Relaxed structures from a DFT study of interstitial O near the interface of HfO2/SiO2 on Si(110)

They can include metastable forms and reference structures, such as a clean host or a free molecule. Learned potentials proposed many of the starting structures, and made any amorphous part.

A periodic cell (H4Hf34O131Si122, charge -2), relaxed in r2SCAN:
291
Lattice="10.8885 0 0 0 11.549 0 -0.6497 0.8591 35.8661" pbc="T T T"
Si 2.396 5.878 0.17
Si 7.995 5.948 0.216
Si 6.714 3.884 0.285
Si 1.193 7.934 0.325
Si 6.613 7.876 0.276
Si 2.591 9.878 0.276
Si 7.716 9.968 0.27
Si 1.1 0.114 0.442
Si 6.382 0.356 0.521
Si 8.075 1.953 0.456
Si 0.979 4.055 0.492
Si 3.65 2.143 2.115
Si 3.914 5.898 2.074
Si 5.259 3.929 2.218
Si 9.317 5.953 2.229
Si 5.255 7.856 2.212
Si 10.678 7.921 2.25
Si 3.905 9.797 2.241
Si 9.277 9.864 2.171
Si 10.738 0.184 2.411
Si 5.064 0.29 2.406
Si 9.382 2.091 2.386
Si 10.677 4.03 2.461
Si 2.546 5.952 4.086
Si 7.959 9.806 4.144
Si 6.585 0.179 4.199
Si 2.564 2.138 4.195
Si 7.945 2.102 4.24
Si 6.6 4.037 4.163
Si 7.969 5.958 4.165
Si 1.153 7.875 4.176
Si 6.604 7.871 4.151
Si 2.525 9.785 4.173
Si 1.22 0.195 4.272
Si 1.188 4.038 4.317
Si 5.253 0.186 6.128
Si 10.697 0.178 6.13
Si 3.897 2.116 6.123
Si 5.254 4.041 6.098
Si 3.882 5.961 6.065
Si 9.325 5.963 6.104
Si 5.25 7.876 6.078
Si 10.705 7.876 6.119
Si 3.902 9.801 6.103
Si 9.325 9.8 6.093
Si 9.336 2.112 6.158
Si 10.693 4.048 6.214
Si 6.606 4.039 8.031
Si 2.554 5.952 8.046
Si 7.962 5.97 8.018
Si 1.196 7.889 8.038
Si 6.581 7.877 8.013
Si 2.558 9.808 8.049
Si 7.952 9.796 8.032
Si 1.198 11.73 8.008
Si 6.603 11.737 8.05
Si 2.554 2.116 8.054
Si 7.972 2.116 8.087
Si 1.186 4.034 8.131
Si 9.387 5.984 9.89
Si 5.227 7.876 9.944
Si 10.675 11.718 9.853
Si 3.868 2.127 10.011
Si 9.378 2.113 10
Si 5.287 4.017 9.986
Si 3.892 5.922 10.016
Si -0.162 7.906 9.954
Si 3.886 9.816 10.021
Si 9.326 9.805 9.954
Si 5.248 11.742 9.973
Si 10.705 4.062 10.061
Si 1.098 11.724 11.742
Si 2.348 2.16 11.846
Si 6.832 4.012 11.796
Si 8.072 5.987 11.793
Si 6.683 7.867 11.776
Si 1.22 7.859 11.867
Si 8.016 9.814 11.931
Si 6.649 11.761 11.855
Si 8.093 2.049 11.977
Si 2.528 5.934 11.98
Si 2.5 9.835 11.966
Si 1.008 4.063 12.121
Si 5.35 4.088 13.522
Si 5.133 0.429 13.611
Si 3.808 2.332 13.598
Si 5.37 7.998 13.679
Si 4.079 9.913 13.744
Si -0.142 11.707 13.701
Si 4.05 5.998 13.799
Si 9.268 5.993 13.802
Si -0.085 7.782 13.785
Si 9.476 9.684 13.836
Si 9.21 1.893 14.112
Si 10.432 3.988 14.15
O 1.227 11.852 14.671
H 5.836 0.686 14.871
H 8.273 6.211 14.892
O 6.345 8.332 14.963
O 3.267 2.771 15.132
O 5.616 3.942 15.194
O 0.832 7.811 15.189
O 3.489 5.466 15.293
O 8.747 9.328 15.284
O 8.234 1.472 15.404
O 3.85 9.699 15.377
O 0.249 4.228 15.654
Si 4.092 4.021 15.847
Si 7.267 9.223 15.941
O 6.843 10.785 16.117
Si 1.248 11.541 16.246
O 0.421 10.158 16.4
Si 7.619 0.577 16.637
Si 0.917 8.625 16.576
Si 3.443 9.912 16.906
O 2.695 11.354 16.93
O 0.51 1.165 17.013
Si -0.13 4.507 17.192
O 2.411 8.683 17.201
O 9.403 5.394 17.343
O 4.048 3.913 17.435
O 7.189 8.486 17.359
O 6.541 1.412 17.537
O 8.8 11.643 17.64
O -0.054 8.019 17.686
O 10.421 3.175 18.039
O 1.06 5.268 17.986
O 4.534 9.93 18.1
Si 0.491 1.941 18.409
O 7.061 5.897 18.639
Si 8.65 5.768 18.705
O 1.95 2.329 19.008
Si 6.532 1.811 19.12
O 8.995 7.339 19.171
Hf 6.868 7.949 19.206
Si 10.494 8.009 19.248
O 7.325 3.181 19.333
Hf 3.678 3.724 19.365
Hf 9.142 11.139 19.506
O -0.093 1.022 19.644
Si 1.264 5.544 19.596
O 4.793 7.921 19.672
Si 4.25 9.499 19.665
O 5.026 2.064 19.756
O 2.848 5.577 19.821
O 7.742 9.635 19.883
O 7.289 0.629 19.982
O 0.604 6.986 19.991
O 10.407 9.454 19.97
O 9.016 4.995 20.08
O 2.758 9.825 20.135
O 0.592 4.366 20.468
O 5.045 4.807 20.499
Hf 7.017 4.563 20.729
O 5.27 10.143 20.739
O 6.736 6.737 21.017
Hf 1.631 1.479 21.088
O 3.024 2.969 21.144
Hf 4.527 6.664 21.449
O 9.062 11.3 21.539
Hf 6.943 10.786 21.633
O 3.2 12.044 21.794
Hf 10.122 4.682 21.924
Hf 4.61 2.118 22.015
O 3.121 7.987 22.016
O 0.747 11.212 21.997
O 6.414 3.071 22.053
O 9.575 7.464 22.093
Hf 2.52 10.014 22.157
Hf 10.025 9.457 22.258
O 8.098 5.04 22.52
O 7.822 9.225 22.606
O 5.675 12.013 22.641
O 9.482 2.908 22.692
O 1.046 2.181 22.83
O 3.439 5.59 22.8
Hf 7.772 7.135 22.834
O 0.559 5.563 22.978
O 0.98 8.798 22.954
O 5.644 7.428 23.107
Hf 10.165 0.907 23.254
Hf 1.814 6.992 23.47
O 3.794 2.908 23.732
Hf 7.602 2.946 23.757
O 3.819 10.036 23.766
O 8.252 1.013 23.862
O 9.822 10.516 23.912
O 6.021 4.695 24.44
Hf 4.057 4.859 24.555
Hf 4.92 8.513 24.646
Hf 5.004 11.701 24.617
O 8.383 6.704 24.746
O 6.324 10.142 24.651
O 6.081 1.893 24.79
Hf 1.939 2.315 24.78
O 3.385 7.139 24.824
O 0.215 1.183 25.013
O 3.166 0.788 25.267
O 2.123 4.304 25.259
O 0.743 6.842 25.339
Hf 8.302 10.535 25.459
O 7.986 3.533 25.656
Hf 7.195 5.464 26.046
O 5.912 7.114 26.002
O 9.667 9.156 25.986
Hf 9.846 7.287 26.155
O 8.939 12.042 26.474
O 3.936 5.435 26.648
O 4.542 9.259 26.613
Hf 6.468 2.381 26.749
O 5.306 11.849 26.667
Hf 1.771 5.689 26.814
O 1.631 2.066 26.887
O 4.423 2.614 27.143
O 7.388 9.904 27.138
Hf -0.041 12.107 27.072
O 8.615 6.121 27.338
O 6.247 4.308 27.412
O 1.794 10.869 27.392
Hf 3.274 0.863 27.456
O 0.167 4.694 27.466
Hf 4.503 7.343 27.478
O 2.502 7.578 27.603
O -0.052 7.432 27.983
Hf 5.723 10.231 27.961
Hf 1.178 9.06 28.267
Hf 4.401 4.184 28.438
O -0.465 10.449 28.448
O -0.383 1.755 28.51
O 6.861 1.775 28.546
O 2.479 4.613 28.489
Hf 0.988 3.162 28.798
O 4.918 6.065 29.044
O 5.398 8.506 28.955
Hf 9.824 5.673 29.099
O 4.333 11.491 29.052
O 2.715 1.931 29.279
O 8.127 11.437 29.611
Si 9.527 10.665 29.794
O 8.219 4.77 29.888
Si 7.377 1.269 29.982
O 0.083 4.368 30.015
O 1.812 9.032 30.071
O 9.048 9.226 30.247
O 4.798 3.339 30.306
Hf 4.16 1.216 30.631
O 8.41 2.283 30.667
O 9.812 6.869 30.668
Hf 5.396 7.208 30.66
O 6.095 0.966 30.916
O -0.39 11.383 30.868
O 7.243 7.527 31.122
Si 8.26 3.817 31.185
Si 8.79 7.971 31.205
O 4.056 8.428 31.381
Si 2.461 8.534 31.487
O 0.358 2.273 31.614
Si 5.272 4.052 31.737
O 4.878 5.594 31.747
O 1.845 7.095 31.87
O 6.851 3.902 31.996
Si -0.205 0.818 32.124
O 3.336 11.819 32.147
O 9.428 4.107 32.278
Si 0.047 3.592 32.563
O 1.21 4.724 32.579
O 9.055 8.466 32.726
O 2.064 9.539 32.673
O 4.458 3.045 32.753
O 9.27 0.927 32.91
Si 1.303 6.246 33.12
O 0.899 11.784 33.141
Si 2.334 11.051 33.162
O -0.189 6.654 33.581
Si 9.592 7.726 34.04
O 0.12 2.96 34.063
Si 4.245 3.03 34.383
O 2.252 6.478 34.447
Si 8.839 0.871 34.461
O 2.665 3.051 34.657
O 2.804 10.95 34.723
O 7.771 11.203 34.68
O 8.37 6.969 34.795
O 4.997 4.376 34.918
O 4.895 1.682 35.012
O 8.227 2.305 34.951
H 5.025 8.684 34.977
O -0.601 8.835 34.989
Si 1.175 2.983 35.351
O 10.088 11.996 35.364
H 10.041 5.161 35.472

A periodic cell (H4Hf34O131Si122, charge -2), relaxed in r2SCAN:
291
Lattice="10.8885 0 0 0 11.549 0 -0.6497 0.8591 35.8661" pbc="T T T"
Si 2.402 5.893 0.132
Si 8.011 5.962 0.195
Si 6.634 7.897 0.242
Si 7.739 9.993 0.22
Si 1.11 0.185 0.346
Si 6.725 3.898 0.259
Si 1.205 7.958 0.31
Si 2.59 9.921 0.27
Si 8.094 1.972 0.421
Si 0.973 4.049 0.38
Si 6.401 0.373 0.498
Si 3.923 5.91 2.042
Si 3.659 2.156 2.096
Si 9.303 9.892 2.127
Si 5.269 3.94 2.195
Si 9.342 5.958 2.203
Si 5.266 7.874 2.176
Si 10.688 7.937 2.229
Si 3.919 9.82 2.223
Si 10.77 0.22 2.347
Si 5.084 0.311 2.387
Si 9.393 2.11 2.357
Si 10.714 4.033 2.392
Si 6.613 4.053 4.14
Si 2.56 5.965 4.06
Si 7.989 5.97 4.138
Si 6.622 7.887 4.116
Si 7.98 9.825 4.107
Si 1.233 0.214 4.231
Si 6.603 0.196 4.18
Si 7.961 2.12 4.217
Si 2.587 2.151 4.179
Si 1.167 7.89 4.154
Si 2.539 9.803 4.154
Si 1.204 4.048 4.272
Si 3.897 5.975 6.043
Si 5.269 0.2 6.11
Si 10.712 0.192 6.097
Si 3.912 2.129 6.112
Si 9.351 2.126 6.136
Si 5.269 4.054 6.08
Si 9.339 5.976 6.082
Si 5.269 7.89 6.051
Si 10.72 7.889 6.1
Si 3.917 9.814 6.085
Si 9.339 9.813 6.067
Si 10.71 4.061 6.179
Si 1.209 0.192 7.985
Si 6.617 0.199 8.034
Si 2.566 2.127 8.041
Si 6.619 4.05 8.017
Si 2.567 5.964 8.028
Si 7.976 5.981 8.001
Si 1.208 7.9 8.023
Si 6.594 7.888 7.993
Si 2.572 9.819 8.033
Si 7.967 9.807 8.012
Si 7.986 2.127 8.07
Si 1.197 4.046 8.106
Si 10.689 11.727 9.839
Si 9.398 5.993 9.878
Si -0.148 7.914 9.943
Si 5.24 7.885 9.93
Si 9.338 9.813 9.939
Si 3.877 2.136 10.002
Si 9.389 2.121 9.989
Si 5.298 4.026 9.975
Si -0.17 4.07 10.045
Si 3.902 5.932 10.004
Si 3.896 9.825 10.009
Si 5.259 11.752 9.958
Si 1.107 11.732 11.736
Si 2.361 2.167 11.845
Si 6.838 4.018 11.791
Si 8.081 5.993 11.782
Si 6.69 7.874 11.768
Si 6.656 11.767 11.843
Si 1.23 7.867 11.862
Si 8.025 9.821 11.918
Si 8.101 2.055 11.969
Si 2.539 5.941 11.974
Si 2.511 9.843 11.958
Si 1.017 4.069 12.113
Si 5.361 4.09 13.526
Si 5.145 0.429 13.605
Si 3.819 2.333 13.602
Si 5.379 8.002 13.677
Si 4.086 9.915 13.743
Si -0.137 11.712 13.697
Si 4.059 5.999 13.799
Si 9.274 5.998 13.794
Si -0.082 7.788 13.779
Si 9.477 9.689 13.831
Si 9.214 1.895 14.111
Si 10.436 3.991 14.151
O 1.227 11.856 14.677
H 5.864 0.678 14.858
H 8.28 6.218 14.884
O 6.349 8.339 14.965
O 3.278 2.772 15.139
O 5.625 3.946 15.201
O 0.826 7.817 15.191
O 3.497 5.468 15.296
O 8.747 9.338 15.282
O 8.244 1.471 15.411
O 3.853 9.699 15.378
O 0.241 4.228 15.664
Si 4.101 4.024 15.853
Si 7.271 9.226 15.945
O 6.847 10.788 16.138
Si 1.25 11.543 16.251
O 0.419 10.163 16.409
Si 7.626 0.582 16.646
Si 0.911 8.629 16.578
Si 3.442 9.907 16.906
O 2.698 11.351 16.933
O 0.522 1.168 17.026
Si -0.134 4.502 17.204
O 2.407 8.681 17.2
O 4.051 3.916 17.444
O 9.399 5.388 17.363
O 7.19 8.483 17.363
O 6.549 1.419 17.549
O -0.058 8.023 17.692
O 8.806 11.652 17.655
O 1.057 5.261 18.001
O 10.422 3.171 18.055
O 4.525 9.918 18.11
Si 0.496 1.94 18.424
Si 8.646 5.766 18.723
O 7.056 5.898 18.655
O 1.953 2.333 19.029
Si 6.532 1.814 19.133
O 8.992 7.34 19.182
Hf 6.864 7.951 19.21
Si 10.492 8.009 19.254
O 7.321 3.186 19.353
Hf 3.678 3.717 19.374
Hf 9.145 11.141 19.518
Si 1.26 5.541 19.609
O -0.084 1.018 19.66
O 4.787 7.916 19.693
Si 4.243 9.493 19.676
O 5.026 2.063 19.773
O 2.844 5.569 19.839
O 7.74 9.638 19.884
O 7.291 0.632 19.995
O 0.601 6.986 19.997
O 10.405 9.45 19.985
O 9.009 5.001 20.104
O 2.753 9.817 20.158
O 0.585 4.37 20.491
O 5.038 4.805 20.52
Hf 7.011 4.566 20.749
O 5.266 10.145 20.741
O 6.731 6.736 21.033
Hf 1.631 1.479 21.114
O 3.024 2.967 21.165
Hf 4.517 6.657 21.469
Hf 6.939 10.784 21.633
O 9.062 11.301 21.554
O 3.198 12.04 21.818
Hf 10.118 4.696 21.945
Hf 4.604 2.119 22.045
O 3.107 7.977 22.041
O 0.744 11.2 22.019
O 6.406 3.075 22.074
O 9.577 7.451 22.115
Hf 2.516 10.006 22.179
Hf 10.023 9.45 22.269
O 8.089 5.039 22.551
O 7.818 9.217 22.598
O 9.488 2.912 22.703
O 5.679 12.009 22.655
O 3.431 5.588 22.837
Hf 7.765 7.137 22.848
O 1.051 2.163 22.867
O 0.561 5.56 23.007
O 0.974 8.792 22.993
O 5.638 7.426 23.123
Hf 10.162 0.902 23.276
Hf 1.81 6.988 23.511
O 3.775 2.91 23.764
Hf 7.605 2.949 23.768
O 3.827 10.031 23.782
O 8.259 1.027 23.89
O 9.803 10.505 23.924
O 5.997 4.703 24.476
Hf 4.035 4.851 24.593
Hf 5.017 11.691 24.633
Hf 4.922 8.507 24.665
O 6.338 10.132 24.672
O 6.073 1.899 24.797
Hf 1.935 2.296 24.828
O 8.373 6.741 24.776
O 3.385 7.146 24.853
O 0.213 1.167 25.045
O 3.178 0.779 25.298
O 2.095 4.28 25.324
O 0.728 6.778 25.4
Hf 8.321 10.518 25.497
O 7.986 3.541 25.666
O 5.896 7.098 26.03
O 9.741 9.184 26.036
Hf 7.198 5.467 26.067
Hf 9.846 7.302 26.185
O 8.939 12.033 26.503
O 4.533 9.256 26.631
O 3.892 5.422 26.693
O 5.333 11.84 26.678
Hf 6.463 2.377 26.757
Hf 1.734 5.626 26.909
O 1.629 2.035 26.953
Hf -0.037 12.103 27.101
O 4.421 2.595 27.183
O 7.404 9.849 27.155
O 6.241 4.308 27.419
O 8.632 6.112 27.363
O 1.798 10.849 27.391
Hf 3.28 0.839 27.483
Hf 4.479 7.337 27.493
O 2.479 7.538 27.631
O 0.158 4.621 27.671
O -0.05 7.388 28.017
Hf 5.735 10.215 27.968
Hf 1.177 9.056 28.262
O -0.401 1.75 28.544
O 6.87 1.761 28.546
Hf 4.405 4.186 28.453
O -0.451 10.439 28.469
O 2.465 4.526 28.562
Hf 0.99 3.067 29.004
O 5.383 8.501 28.967
Hf 9.837 5.656 29.133
O 4.901 6.069 29.063
O 4.369 11.476 29.064
O 2.704 1.852 29.338
O 8.161 11.441 29.615
O 8.216 4.754 29.839
Si 9.543 10.647 29.819
Si 7.398 1.263 29.979
O 1.86 9.095 30.042
O 9.029 9.208 30.234
O 4.801 3.329 30.302
O 0.12 4.369 30.263
Hf 4.203 1.199 30.654
O 8.403 2.303 30.657
O 9.8 6.861 30.687
Hf 5.375 7.224 30.68
O 6.133 0.949 30.929
O -0.363 11.336 30.898
O 7.23 7.509 31.13
Si 8.229 3.834 31.165
Si 8.775 7.967 31.213
O 0.405 2.257 31.374
O 4.077 8.488 31.407
Si 2.479 8.605 31.475
Si 5.248 4.065 31.73
O 4.831 5.601 31.744
O 1.849 7.173 31.829
O 6.83 3.945 31.975
Si -0.16 0.866 32.081
Si 0.098 3.73 32.178
O 9.406 4.145 32.223
O 3.412 11.808 32.172
O 1.299 4.803 32.5
O 4.465 3.033 32.734
O 9.047 8.481 32.722
O 2.035 9.599 32.652
O 9.308 0.976 32.855
Si 1.339 6.304 33.081
O 0.967 11.898 33.108
Si 2.36 11.09 33.166
O -0.162 6.683 33.544
O 0.184 2.992 33.721
Si 9.611 7.738 34.027
Si 8.856 0.903 34.402
Si 4.249 3.041 34.367
O 2.283 6.543 34.408
O 2.672 3.078 34.617
O 7.773 11.247 34.62
O 2.819 10.962 34.721
O 8.393 6.974 34.778
O 8.266 2.338 34.919
O 5.009 4.387 34.888
H 5.051 8.696 34.94
O 4.892 1.694 35
O -0.587 8.854 34.97
Si 1.098 3.018 35.076
O 10.098 11.997 35.303
H 10.005 5.199 35.418

A periodic cell (H4Hf34O131Si122, charge -2), relaxed in r2SCAN:
291
Lattice="10.8885 0 0 0 11.549 0 -0.6497 0.8591 35.8661" pbc="T T T"
Si 2.369 5.859 0.173
Si 8.011 6.015 0.238
Si 6.707 7.988 0.265
Si 2.542 9.801 0.273
Si 8.005 2.088 0.385
Si 1.147 7.903 0.35
Si 7.89 10.046 0.362
Si 1.29 0.237 0.466
Si 6.442 0.366 0.451
Si 2.606 2.191 0.494
Si 1.077 3.948 0.536
Si 5.374 4.053 2.08
Si 3.92 5.941 2.056
Si 9.306 5.982 2.248
Si 5.281 7.905 2.172
Si 3.872 9.802 2.246
Si 9.354 2.088 2.325
Si 10.682 7.905 2.29
Si 9.328 9.868 2.27
Si 5.158 0.217 2.37
Si 10.766 0.2 2.358
Si 3.923 2.205 2.402
Si 10.635 4.04 2.422
Si 6.615 4.065 4.111
Si 2.568 5.978 4.08
Si 6.602 7.891 4.141
Si 6.615 0.193 4.215
Si 7.961 2.124 4.211
Si 7.974 5.981 4.178
Si 1.172 7.891 4.193
Si 2.538 9.805 4.197
Si 7.974 9.817 4.199
Si 1.212 0.2 4.254
Si 2.523 2.163 4.272
Si 1.17 4.083 4.276
Si 5.258 0.203 6.13
Si 10.698 0.2 6.124
Si 9.337 2.135 6.142
Si 5.274 4.061 6.067
Si 3.892 5.973 6.064
Si 9.329 5.986 6.113
Si 5.256 7.893 6.075
Si 10.717 7.891 6.132
Si 3.909 9.819 6.121
Si 9.338 9.813 6.131
Si 3.912 2.142 6.154
Si 10.698 4.07 6.199
Si 1.202 0.199 8.005
Si 6.612 4.055 8.018
Si 2.564 5.965 8.048
Si 7.967 5.986 8.026
Si 1.206 7.903 8.048
Si 6.584 7.892 8.014
Si 6.61 0.208 8.053
Si 2.555 2.135 8.071
Si 7.98 2.135 8.08
Si 1.188 4.054 8.123
Si 2.562 9.826 8.06
Si 7.955 9.811 8.055
Si 9.389 5.999 9.898
Si 5.23 7.89 9.946
Si 10.678 11.734 9.854
Si 3.873 2.142 10.022
Si 9.381 2.128 9.998
Si 5.294 4.031 9.98
Si 3.897 5.934 10.02
Si -0.157 7.92 9.961
Si 3.889 9.832 10.03
Si 9.331 9.82 9.97
Si 5.253 11.758 9.977
Si -0.181 4.077 10.059
Si 1.1 11.738 11.746
Si 6.832 4.024 11.797
Si 8.073 6 11.8
Si 6.684 7.88 11.778
Si 2.349 2.174 11.854
Si 1.225 7.872 11.873
Si 8.018 9.827 11.943
Si 6.651 11.775 11.861
Si 8.096 2.062 11.977
Si 2.532 5.945 11.985
Si 2.503 9.85 11.974
Si 1.009 4.076 12.121
Si 5.352 4.098 13.527
Si 5.134 0.439 13.617
Si 3.809 2.342 13.606
Si 5.371 8.008 13.682
Si -0.142 11.717 13.706
Si 4.052 6.007 13.806
Si 9.269 6.005 13.808
Si -0.083 7.792 13.788
Si 9.476 9.693 13.846
Si 4.08 9.923 13.753
Si 9.209 1.903 14.114
Si 10.43 3.997 14.153
O 1.227 11.86 14.678
H 5.835 0.701 14.878
H 8.279 6.224 14.902
O 6.349 8.341 14.964
O 3.27 2.781 15.142
O 5.619 3.951 15.2
O 0.836 7.821 15.191
O 3.493 5.475 15.302
O 8.75 9.336 15.297
O 8.231 1.483 15.407
O 3.85 9.702 15.386
O 0.243 4.231 15.662
Si 4.096 4.03 15.855
Si 7.267 9.23 15.946
O 6.841 10.793 16.123
Si 1.249 11.547 16.252
O 0.421 10.165 16.409
Si 7.615 0.588 16.639
Si 0.915 8.632 16.579
Si 3.441 9.915 16.913
O 2.696 11.358 16.939
O 0.513 1.171 17.02
Si -0.138 4.508 17.199
O 2.407 8.687 17.21
O 4.051 3.92 17.444
O 9.393 5.391 17.352
O 7.18 8.491 17.363
O 6.535 1.419 17.543
O 8.797 11.658 17.644
O -0.062 8.021 17.683
O 10.415 3.176 18.049
O 1.051 5.269 17.993
O 4.529 9.926 18.112
Si 0.488 1.945 18.417
O 7.049 5.901 18.647
Si 8.639 5.77 18.712
O 1.946 2.335 19.02
Si 6.523 1.814 19.128
O 8.986 7.342 19.172
Hf 6.856 7.953 19.207
Si 10.487 8.009 19.243
O 7.315 3.184 19.343
Hf 3.674 3.724 19.372
Hf 9.136 11.144 19.506
Si 1.255 5.545 19.601
O -0.094 1.022 19.651
O 4.779 7.912 19.681
Si 4.241 9.492 19.674
O 5.018 2.066 19.768
O 2.839 5.573 19.831
O 7.737 9.638 19.88
O 7.28 0.628 19.986
O 0.597 6.99 19.991
O 10.4 9.452 19.97
O 9.003 5.002 20.091
O 2.752 9.828 20.148
O 0.578 4.372 20.478
O 5.035 4.81 20.514
Hf 7.007 4.567 20.736
O 5.267 10.129 20.747
O 6.728 6.741 21.027
Hf 1.631 1.478 21.097
O 3.019 2.97 21.157
Hf 4.517 6.663 21.469
O 9.057 11.303 21.539
Hf 6.937 10.782 21.631
O 3.197 12.046 21.814
Hf 10.111 4.697 21.933
Hf 4.601 2.128 22.04
O 3.106 7.983 22.021
O 0.745 11.208 21.998
O 6.404 3.078 22.06
O 9.575 7.44 22.103
Hf 10.022 9.443 22.242
Hf 2.515 10.013 22.171
O 8.083 5.038 22.54
O 7.833 9.214 22.59
O 5.674 12.014 22.631
O 9.481 2.91 22.688
O 1.044 2.17 22.848
O 3.425 5.593 22.824
Hf 7.759 7.137 22.838
O 0.558 5.552 22.995
O 0.97 8.794 22.964
O 5.634 7.432 23.124
Hf 10.161 0.901 23.251
Hf 1.805 6.99 23.479
O 3.761 2.92 23.752
Hf 7.601 2.945 23.753
O 3.812 10.028 23.78
O 8.253 1.016 23.872
O 9.813 10.507 23.891
O 5.988 4.71 24.458
Hf 4.023 4.871 24.595
O 6.332 10.126 24.605
Hf 5.022 11.687 24.61
Hf 4.912 8.511 24.677
O 6.054 1.913 24.757
Hf 1.941 2.304 24.788
O 8.364 6.734 24.766
O 3.363 7.149 24.834
O 0.213 1.15 25.021
O 3.179 0.768 25.276
O 2.093 4.287 25.313
O 0.724 6.798 25.365
Hf 8.312 10.501 25.428
O 7.971 3.537 25.651
Hf 7.165 5.46 26.042
O 5.882 7.094 26.02
O 9.771 9.189 25.976
Hf 9.842 7.315 26.147
O 8.906 11.999 26.48
O 4.569 9.27 26.644
O 5.395 11.834 26.641
Hf 6.431 2.367 26.731
O 3.89 5.453 26.678
O 1.622 2.035 26.896
Hf 1.764 5.7 26.879
O 7.408 9.739 27.039
Hf -0.065 12.049 27.06
O 4.398 2.592 27.156
Hf 3.307 0.794 27.442
O 6.219 4.308 27.399
O 8.603 6.126 27.355
O 1.76 10.846 27.42
Hf 4.503 7.358 27.521
O 0.161 4.643 27.597
O 2.495 7.579 27.644
O -0.046 7.355 27.977
Hf 5.83 10.198 27.998
Hf 1.143 9.043 28.316
O 10.348 10.394 28.428
O -0.406 1.735 28.483
Hf 4.421 4.154 28.495
O 2.478 4.554 28.515
O 6.789 1.813 28.551
Hf 1.058 3.029 28.727
Hf 9.769 5.63 29.026
O 5.462 8.482 28.971
O 4.374 11.46 28.978
O 4.902 6.046 29.059
O 2.678 1.84 29.251
O 7.924 11.31 29.43
Si 9.373 10.607 29.723
O 8.244 4.624 29.805
Si 7.29 1.187 29.941
O 1.705 8.986 30.121
O 0.179 4.283 30.165
O 8.944 9.163 30.216
O 4.743 3.315 30.34
Hf 4.134 1.139 30.635
O 8.359 2.168 30.62
O 9.76 6.801 30.605
Hf 5.344 7.118 30.726
O 10.211 11.486 30.759
O 6.068 0.864 30.924
Si 8.154 3.7 31.132
O 7.216 7.412 31.165
Si 8.747 7.904 31.196
O 3.983 8.344 31.314
Si 2.401 8.527 31.56
O 0.395 2.221 31.654
Si 0.05 3.814 31.744
O 4.777 5.511 31.763
Si 5.171 3.966 31.868
O 1.789 7.045 31.899
O 3.303 11.501 31.866
O 6.778 3.808 31.953
Si -0.296 0.778 32.081
O 9.39 4.033 32.151
O 4.317 2.816 32.69
O 1.098 4.63 32.666
O 9.076 8.423 32.691
O 2.101 9.517 32.742
O 9.216 1.039 32.894
O 0.705 11.467 32.946
Si 1.271 6.192 33.158
Si 2.317 11.167 33.203
O -0.214 6.614 33.621
O 2.562 1.249 33.76
Si 9.602 7.733 34.041
Si 3.742 2.238 34.144
O 5.389 4.664 34.445
Si 8.983 1.116 34.481
O 2.226 6.421 34.467
O 8.407 6.994 34.831
O 2.75 10.614 34.761
O 4.937 1.442 34.922
O 8.163 2.453 34.881
H 5.152 8.838 34.944
O -0.598 8.858 34.975
O 8.224 11.304 34.952
O -0.444 1.259 35.126
O 3.026 3.32 35.129
H -0.51 4.626 35.257
Si 6.081 4.877 35.836
